Relaxed structures: amorphous Pb50Bi40Te10 oxide

A learned potential made each cell by melting and quenching, and DFT then relaxed it at 0 K.

A cell of the glass, with its volume free (Bi18O57Pb22Te4), relaxed in r2SCAN+rVV10:
101
Lattice="12.6914 0 0 0 12.6914 0 0 0 12.6914" pbc="T T T"
Pb 6.631 2.333 0.237
Bi 4.983 8.677 0.276
O 8.295 4.31 0.531
O 11.187 5.064 0.686
O 0.965 9.06 0.711
Pb 1.949 11.345 0.715
O 8.746 7.399 0.788
Pb 11.623 1.087 0.944
Pb 6.79 5.956 0.927
Bi 10.765 6.957 1.464
O 12.561 11.769 1.464
O 10.29 9.892 1.601
O 3.909 7.655 1.732
O 5.078 10.244 1.68
Bi 8.069 9.452 1.908
Bi 5.631 12.27 2.047
Pb 1.733 7.395 2.061
O 7.357 1.885 2.493
Bi 9.082 3.85 2.532
O 6.69 7.717 2.508
O 10.272 0.265 2.641
O 7.162 4.839 2.897
O 7.458 11.622 2.881
O 9.696 5.886 3.122
Pb 11.332 11.094 3.145
O 2.34 8.992 3.694
Bi 8.437 0.707 3.846
Pb 4.642 8.6 3.774
O 8.802 8.983 3.835
O 4.482 11.69 4.138
Pb 7.899 6.782 4.169
Pb 1.316 2.624 4.529
Pb 6.236 3.352 4.483
Bi 2.045 10.93 4.553
O 8.487 3.144 4.729
O 4.233 6.353 4.948
O 11.847 2.553 4.995
O 6.43 0.696 5.196
Pb 12.095 8.362 5.403
O 1.25 0.601 5.542
Pb 8.779 10.631 5.473
Bi 10.392 4.042 5.82
Te 5.094 12.175 5.853
O 0.66 10.112 6.027
Pb 11.654 0.625 6.125
O 3.337 10.733 6.246
O 6.295 10.765 6.294
O 6.221 4.873 6.421
O 10.449 9.419 6.418
O 1.945 3.216 6.596
Te 5.092 6.354 6.595
Bi 1.518 5.306 7.046
O 9.819 6.1 7.118
O 10.035 2.506 7.252
Pb 8.483 7.828 7.254
O 12.063 4.56 7.393
O 12.636 7.575 7.387
Bi 2.135 1.084 7.526
O 3.784 5.532 7.693
Pb 2.013 9.794 7.804
O 8.715 10.935 7.924
Bi 8.234 0.99 7.994
O 0.055 1.348 7.954
Pb 6.711 10.349 8.545
Pb 10.743 10.264 8.472
O 1.578 11.829 8.54
Bi 11.379 6.403 8.573
O 7.228 6.794 8.831
Te 7.661 4.933 8.899
Pb 11.48 2.836 8.962
O 9.91 8.231 9.024
O 7.321 2.554 9.069
O 1.389 5.561 9.119
Bi 5.103 2.8 9.2
O 6.582 12.452 9.154
O 9.717 0.782 9.482
O 6.002 4.655 9.85
O 2.277 1.359 10.007
Pb 3.402 5.906 10.127
Bi 0.519 12.627 10.326
O 3.404 3.745 10.443
O 8.86 5.2 10.352
Pb 5.063 12.26 10.9
O 5.165 1.718 10.976
Bi 9.032 7.901 11.108
Bi 8.782 12.576 11.252
Bi 1.471 8.56 11.406
O 9.303 10.021 11.402
O 1.077 10.864 11.36
Pb 0.046 5.376 11.519
O 0.812 3.259 11.609
Te 2.445 2.366 11.651
O 3.414 9.288 11.748
Pb 9.859 3.691 11.804
O 11.01 7.713 11.86
O 10.773 12.39 12.059
O 1.339 0.731 12.305
O 8.649 1.745 12.277
O 1.823 6.526 12.256
Bi 11.268 10.213 12.412
O 6.409 12.513 12.687

A cell of the glass, with its volume free (Bi16O55Pb21Te5), relaxed in r2SCAN+rVV10:
97
Lattice="12.2614 0 0 0 12.2614 0 0 0 12.2614" pbc="T T T"
O 0.115 2.884 0.178
O 8.61 10.914 0.168
Te 4.266 7.649 0.298
O 4.127 11.305 0.313
O 3.042 3.087 0.409
O 5.93 4.546 0.69
Pb 4.929 1.744 0.884
O 5.736 8.573 0.985
O 2.913 8.603 1.261
O 10.583 9.587 1.621
O 8.291 1.859 1.652
O 1.006 5.857 1.671
Bi 11.427 6.983 1.718
O 1.203 10.8 1.843
O 6.357 11.488 1.824
Pb 10.338 3.221 1.916
Bi 11.372 11.484 2.092
Pb 1.671 3.729 2.164
O 3.64 5.108 2.401
O 3.462 0.701 2.479
Te 5.477 4.748 2.504
Bi 4.347 11.016 2.468
O 10.127 5.398 2.641
Pb 8.123 9.98 2.723
O 5.364 2.959 3.002
Pb 8.275 6.63 2.99
O 9.116 11.981 3.271
Te 7.885 1.165 3.403
Pb 2.123 6.9 3.421
O 12.25 7.652 3.554
Pb 1.591 10.217 4.047
O 11.69 10.776 4.094
O 9.004 2.431 4.205
O 9.306 8.232 4.295
Pb 3.405 1.496 4.533
O 5.059 12.232 4.474
O 1.702 4.888 4.55
O 6.564 9.962 4.573
O 7.753 5.692 4.856
Pb 11.217 8.773 5.331
O 1.767 12.249 5.323
Pb 9.439 4.476 5.541
Pb 4.683 8.056 5.515
Pb 11.797 0.92 5.644
Pb 3.659 4.817 5.624
O 3.801 10.044 5.769
O 7.409 0.154 5.888
Te 5.867 11.197 5.853
Bi 8.138 8.058 6.178
O 2.906 6.879 6.315
Pb 0.412 5.076 6.398
Pb 6.138 2.411 6.582
O 9.302 9.813 6.632
O 0.166 2.842 6.706
O 9.773 6.75 6.773
O 4.357 0.523 7.225
O 8.025 3.652 7.175
Pb 2.656 11.293 7.2
O 2.412 4.423 7.413
O 5.434 7.879 7.633
O 11.534 12.014 7.562
Bi 8.722 11.527 7.7
Pb 1.842 2.394 8.111
Bi 7.045 5.635 8.113
O 5.377 4.149 8.226
O 6.789 1.419 8.471
Pb 3.075 6.47 8.487
O 7.008 10.659 8.648
O 8.124 7.891 8.67
Pb 10.25 7.081 8.924
Pb 8.597 2.674 9.085
O 0.923 6.806 9.107
Bi 5.268 0.313 9.376
Bi 6.307 8.668 9.367
Te 11.854 11.718 9.447
O 8.868 5.166 9.476
O 10.081 11.035 9.676
O 11.737 1.226 9.972
O 1.449 3.516 10.095
O 6.289 6.154 10.12
O 4.164 2.001 10.167
Bi 4.881 4.057 10.317
O 6.975 3.479 10.626
Bi 11.359 3.727 10.746
O 3.872 8.523 10.957
Bi 1.223 6.503 11.184
O 6.592 0.471 11.281
Bi 1.824 1.92 11.431
Bi 7.911 5.175 11.51
O 11.55 5.746 11.47
Bi 10.213 9.663 11.718
Pb 8.732 0.882 11.842
O 11.752 11.102 11.777
O 0.422 8.349 11.941
O 9.563 3.693 12.073
Bi 6.236 10.73 12.07
Bi 1.791 10.052 12.177

A cell of the glass, with its volume free (Bi18O57Pb22Te4), relaxed in r2SCAN+rVV10:
101
Lattice="12.4652 0 0 0 12.4652 0 0 0 12.4652" pbc="T T T"
O 8.43 6.594 0.132
O 1.337 3.477 0.183
O 10.951 3.468 0.274
Bi 4.166 2.208 0.467
O 0.087 6.577 0.473
Pb 1.081 0.783 0.63
O 6.383 4.551 0.706
Pb 2.163 5.754 0.666
O 7.899 11.076 0.669
Pb 9.091 1.916 0.829
O 11.259 8.958 0.754
Pb 6.173 6.795 0.881
Te 11.109 10.821 1.105
O 2.882 1.311 1.887
Bi 9.511 5.767 1.872
O 0.388 10.961 1.88
O 2.771 7.941 1.952
O 10.638 0.872 2.118
O 5.423 2.201 2.226
O 8.852 3.722 2.192
Pb 6.181 12.398 2.171
Pb 0.084 7.692 2.439
Bi 3.762 9.738 2.366
O 7.976 1.077 2.657
Bi 6.539 4.007 2.739
O 4.705 5.443 2.655
Pb 8.42 9.244 2.728
O 1.691 5.601 2.842
O 7.643 6.261 2.87
O 10.438 10.385 2.912
Bi 12.012 2.34 3.045
Bi 3.389 6.624 3.739
O 10.522 6.815 3.729
O 5.063 8.845 3.708
Pb 3.091 2.92 3.838
O 7.695 11.037 3.838
Bi 9.351 0.072 3.947
O 2.377 10.335 3.907
O 0.556 0.677 4.031
Bi 0.304 10.992 4.17
O 10.759 2.156 4.723
O 0.862 3.325 4.702
Bi 6.66 6.959 4.942
O 8.153 8.471 4.93
Bi 9.221 3.588 5.121
O 8.283 1.383 5.485
O 3.008 4.993 5.475
Bi 0.802 5.297 5.508
Pb 3.504 11.505 5.56
Bi 10.031 6.997 5.773
Pb 6.051 1.32 5.888
O 2.955 1.77 5.91
O 10.884 4.932 5.943
O 8.162 5.801 5.945
Pb 6.932 10.262 5.895
O 5.637 3.462 6.032
Pb 0.706 1.535 6.25
O 1.363 11.622 6.227
O 11.413 9.525 6.324
O 6.256 8.154 6.871
O 8.989 10.93 6.867
Pb 3.621 3.622 7.119
Bi 3.909 7.768 7.135
O 3.348 9.865 7.094
O 9.228 3.262 7.223
O 1.637 7.608 7.397
Pb 9.197 1.003 7.519
O 0.905 4.565 7.502
Te 10.243 9.819 7.735
Bi 7.083 4.354 7.796
Bi 1.25 10.033 7.8
O 7.017 1.272 7.949
O 5.441 5.817 8.117
Pb 11.123 4.307 8.216
O 11.42 6.52 8.515
O 11.327 11.143 8.546
O 8.069 5.912 9.061
Bi 0.967 6.554 9.056
Bi 6.534 7.502 9.123
O 4.203 7.799 9.216
Pb 2.295 0.921 9.534
O 2.016 11.162 9.54
O 4.64 0.567 9.584
O 5.974 3.492 9.713
Bi 6.523 1.399 10.03
Pb 4.371 5.171 10.074
O 0.362 8.453 10.108
O 6.972 11.322 10.403
Pb 10.746 12.199 10.483
O 12.437 1.886 10.79
O 9.542 10.161 10.912
O 6.058 6.249 10.967
Pb 7.907 4.837 11.214
Pb 4.538 11.459 11.167
Pb 11.027 7.612 11.366
Pb 1.541 9.84 11.367
Te 12.318 3.625 11.497
Te 7.777 10.084 11.55
O 2.773 0.577 11.665
O 12.286 11.203 11.707
O 5.541 0.644 12.386

A cell of the glass, with its volume free (Bi18O57Pb22Te4), relaxed in r2SCAN+rVV10:
101
Lattice="12.4428 0 0 0 12.4428 0 0 0 12.4428" pbc="T T T"
Pb 11.66 12.179 0.043
O 6.326 0.774 0.323
O 4.713 6.434 0.338
Bi 0.222 8.205 0.302
O 7.476 3.96 0.531
O 12.265 5.907 0.501
Pb 7.06 7.214 0.635
O 9.041 8.686 0.63
O 3.291 11.325 0.778
O 2.18 7.931 1.011
Bi 5.379 11.16 1.145
O 5.342 8.902 1.169
Pb 2.298 1.166 1.43
Pb 5.761 2.661 1.401
Pb 9.837 4.88 1.748
O 0.168 0.624 1.805
O 10.624 11.071 1.822
O 1.38 3.578 1.931
Bi 8.882 1.083 2.182
Bi 9.476 9.478 2.505
O 7.641 10.556 2.458
O 10.095 2.805 2.756
Te 2.78 4.512 2.781
O 7.057 1.846 2.923
O 8.431 5.432 3.333
O 6.499 7.209 3.385
Pb 4.391 8.125 3.362
O 11.22 5.298 3.537
O 3.593 3.005 3.559
Pb 12.309 11.772 3.554
Te 6.548 5.334 3.738
O 2.062 0.332 3.812
Bi 11.869 3.131 3.941
O 9.005 0.053 4.048
Pb 0.589 6.975 4.078
O 1.766 4.978 4.334
O 4.462 5.863 4.322
Bi 3.524 11.351 4.348
Bi 7.128 11.358 4.357
O 11.588 1.055 4.812
O 5.491 9.558 4.849
Pb 2.496 2.117 5.4
Bi 9.946 5.779 5.362
O 4.347 0.518 5.507
O 8.287 10.049 5.472
O 6.937 5.163 5.563
O 2.345 7.612 5.564
Pb 6.054 2.184 5.71
O 10.693 3.747 5.76
O 11.77 6.839 5.886
Pb 11.118 9.216 5.912
Pb 9.764 1.089 6.049
Bi 6.782 8.229 6.052
O 2.61 10.854 6.139
Bi 3.538 5.873 6.206
O 4.267 3.377 6.365
O 10.641 11.512 6.94
O 4.976 7.231 7.045
Bi 0.219 12.193 7.105
Pb 2.418 8.974 7.318
O 9.625 8.719 7.44
O 0.274 9.659 7.436
O 11.678 1.637 7.741
O 9.586 5.424 7.655
Pb 4.317 12.01 7.711
O 6.602 9.504 7.809
Bi 8.526 10.57 7.841
O 5.729 1.395 7.855
Pb 7.407 4.724 7.93
Bi 11.083 3.829 8.068
O 2.832 1.199 8.312
O 7.498 6.958 8.277
Pb 4.293 2.908 8.533
O 9.313 2.95 8.841
Pb 9.491 7.311 9.21
O 0.459 11.97 9.235
Bi 5.788 7.727 9.288
Pb 1.341 6.174 9.562
Pb 11.882 9.861 9.636
Pb 1.066 1.684 9.688
Pb 9.796 0.976 9.819
O 9.257 9.831 9.805
O 7.812 12.276 10.033
O 6.092 5.655 10.124
O 3.444 6.602 10.292
O 11.661 4.748 10.425
O 6.666 2.77 10.565
Bi 5.99 0.573 10.666
O 0.679 7.931 10.697
O 7.167 8.315 11.017
Pb 2.405 11.198 11.148
Te 8.171 3.69 11.225
Bi 4.425 4.984 11.244
O 1.786 4.666 11.3
Bi 8.077 10.185 11.541
O 5.787 10.871 11.518
O 1.489 0.684 11.671
O 9.266 2.242 11.705
Te 0.088 4.296 12.04
O 0.503 10.356 12.034
Bi 3.783 8.25 12.141

A cell of the glass, with its volume free (Bi16O55Pb21Te5), relaxed in r2SCAN+rVV10:
97
Lattice="12.4335 0 0 0 12.4335 0 0 0 12.4335" pbc="T T T"
O 4.422 0.714 0.048
Pb 8.217 4.852 0.113
O 2.849 3.105 0.283
O 0.18 1.975 0.408
O 9.722 3.105 0.401
Bi 11.222 0.019 0.842
O 2.03 8.518 1.082
Te 2.018 1.699 1.203
O 9.539 6.255 1.231
O 6.142 5.648 1.546
Pb 2.236 10.693 1.62
Bi 4.095 6.716 1.668
O 9.495 11.399 1.723
Bi 8.555 1.913 1.755
O 6.009 2.514 1.852
Pb 11.761 3.49 1.934
O 0.02 11.073 2.023
Pb 5.435 0.316 2.109
O 10.754 1.409 2.389
Pb 0.861 7.186 2.376
Pb 6.845 7.885 2.394
O 8.278 3.976 2.482
Pb 10.826 9.454 2.453
O 3.454 1.027 2.711
O 1.421 2.703 2.704
O 3.977 4.718 2.823
Bi 6.147 4.232 3.17
Pb 9.68 5.513 3.427
Pb 8.262 11.328 3.562
O 2.583 7.051 3.746
O 0.119 8.716 3.797
O 2.78 10.426 3.775
O 7.503 6.288 3.942
Bi 2.529 4.665 4.289
O 10.128 10.384 4.371
O 8.781 0.918 4.47
O 5.246 0.379 4.613
O 10.405 3.254 4.735
Bi 3.706 8.749 4.703
Bi 3.198 0.748 4.802
O 6.703 8.695 4.785
Te 10.563 1.424 4.935
Pb 0.645 10.585 5.111
O 3.469 2.864 5.172
O 9.293 7.635 5.443
O 3.939 5.418 5.748
Te 7.426 7.264 5.737
Pb 0.364 7.279 5.784
O 2.058 8.873 6.077
Bi 9.754 9.571 6.386
Bi 5.006 3.569 6.496
Pb 6.126 12.227 6.512
O 11.782 9.097 6.664
O 4.525 10.393 6.654
O 10.246 1.359 6.824
O 2.042 11.687 7.104
O 4.713 1.429 7.165
O 7.798 8.439 7.37
Pb 12.327 4.405 7.631
Pb 8.589 2.732 7.739
Bi 3.608 6.308 7.942
O 1.539 6.366 7.887
Te 3.085 10.387 7.896
O 11.334 6.44 8.062
O 3.985 4.16 8.245
O 8.373 0.503 8.625
O 10.298 3.857 8.621
Bi 6.84 9.738 8.759
Pb 10.551 12.26 8.797
Pb 9.379 6.155 9.006
O 9.51 10.221 8.993
Pb 0.033 8.039 9.053
O 3.992 11.567 9.136
Pb 3.848 1.462 9.164
O 5.201 8.416 9.155
O 0.463 3.904 9.718
O 5.972 0.917 10.04
O 8.269 2.684 10.089
O 3.628 6.431 10.235
O 7.577 8.611 10.444
Te 7.898 0.857 10.499
O 10.448 7.88 10.452
Bi 5.722 7.008 10.656
Bi 10.934 3.254 10.776
O 7.521 11.391 10.816
O 9.758 0.451 10.914
O 10.117 5.274 10.983
O 0.912 6.865 10.992
Bi 9.286 9.714 11.014
Bi 1.74 4.838 11.144
Pb 2.683 8.412 11.245
Pb 5.173 11.423 11.282
Pb 5.241 2.742 12.112
Bi 11.254 6.657 12.207
O 4.854 8.044 12.224
O 7.378 1.3 12.278
O 12.311 4.672 12.31

A cell of the glass, with its volume free (Bi18O57Pb22Te4), relaxed in r2SCAN+rVV10:
101
Lattice="12.6593 0 0 0 12.6593 0 0 0 12.6593" pbc="T T T"
O 4.493 2.809 0.12
Pb 0.586 7.669 0.143
Pb 2.637 4.051 0.352
Te 10.196 4.445 0.355
O 3.576 8.166 0.434
O 9.823 6.237 0.834
Bi 4.801 0.71 0.856
O 11.99 4.424 0.925
O 11.481 8.816 0.929
O 6.307 11.547 0.9
O 4.995 5.798 1.064
O 11.149 11.465 1.092
Bi 6.252 3.939 1.173
O 8.205 8.907 1.647
Pb 8.814 11.263 1.641
O 6.612 1.633 1.686
Pb 5.861 9.411 1.681
O 9.516 3.499 1.79
O 1.889 2.986 2.136
O 1.227 8.355 2.156
Bi 12.386 10.222 2.422
Pb 12.309 2.886 2.576
Pb 3.152 7.577 2.684
O 7.284 5.118 2.771
O 4.91 3.769 2.898
Pb 11.569 6.841 3.264
O 10.797 9.592 3.644
O 4.672 0.839 3.748
Bi 6.852 0.819 3.674
Te 3.988 11.517 3.667
O 6.264 7.867 3.841
O 11.83 4.582 3.947
O 9.446 6.504 3.923
Pb 8.562 8.464 3.938
Pb 3.27 2.815 3.96
Bi 5.665 5.678 4.009
Bi 8.909 4.394 4.112
O 3.639 9.564 4.143
O 5.639 11.23 4.559
O 12.332 11.743 4.571
O 7.259 2.465 4.856
O 2.729 11.984 4.985
Pb 10.201 11.337 5.069
O 1.783 5.464 5.407
O 7.248 5.138 5.501
Pb 5.425 8.992 5.536
O 11.847 7.021 5.632
Bi 0.382 0.591 5.813
Pb 1.811 10.038 5.886
O 4.318 4.542 6.016
O 3.759 7.381 6.049
Bi 12.18 4.998 6.055
O 9.919 4.687 6.286
Te 3.084 5.774 6.699
O 10.404 9.845 6.725
O 11.135 0.616 6.78
Bi 6.44 3.402 6.825
Pb 8.55 6.185 7.21
O 1 11.825 7.177
Bi 4.638 12.41 7.262
Pb 12.152 8.282 7.473
O 3.29 10.352 7.668
O 8.253 2.656 7.935
O 5.847 1.356 8.126
Pb 10.451 3.03 8.054
Bi 8.939 9.445 8.179
O 6.818 5.09 8.299
O 12.335 6.116 8.275
O 5.971 11.156 8.332
Bi 7.935 0.511 8.38
Bi 11.38 12.218 8.772
O 3.358 0.305 8.897
O 10.356 8.096 8.945
Pb 4.852 9.305 8.92
O 9.516 5.056 9.232
O 9.458 11.145 9.226
Pb 1.131 3.473 9.253
Bi 2.044 11.371 9.341
O 10.011 1.096 9.36
O 0.358 1.317 9.57
Bi 11.234 6.01 10.038
Pb 4.473 1.93 10.183
Pb 7.615 4.271 10.163
O 12.04 4.055 10.342
O 7.548 0.691 10.431
O 3.54 10.224 10.467
O 11.732 12.384 11.129
O 1.957 2.631 11.205
Pb 6.671 11.327 11.196
O 5.054 0.293 11.478
Te 0.551 1.156 11.483
O 1.911 12.543 11.469
Pb 9.466 0.921 11.607
O 7.302 6.052 11.738
O 0.806 9.756 11.92
Bi 11.229 10.345 11.916
Bi 4.983 6.896 11.964
O 8.952 11.39 12.134
O 6.364 8.47 12.35
Bi 8.485 7.715 12.412
Pb 2.829 10.403 12.578
